Relaxed crystal structures

Ti3Si (P42/n), relaxed in PBEsol:
{"group": "P4_2/n", "origin": 2, "cell": {"a": 10.05, "c": 5.019}, "sites": [["Ti", "8g", 0.033, 0.5676, 0.2466], ["Ti", "8g", 0.1084, 0.2222, 0.0324], ["Ti", "8g", 0.1432, 0.6689, 0.7176], ["Si", "8g", 0.0447, 0.2082, 0.5389]]}
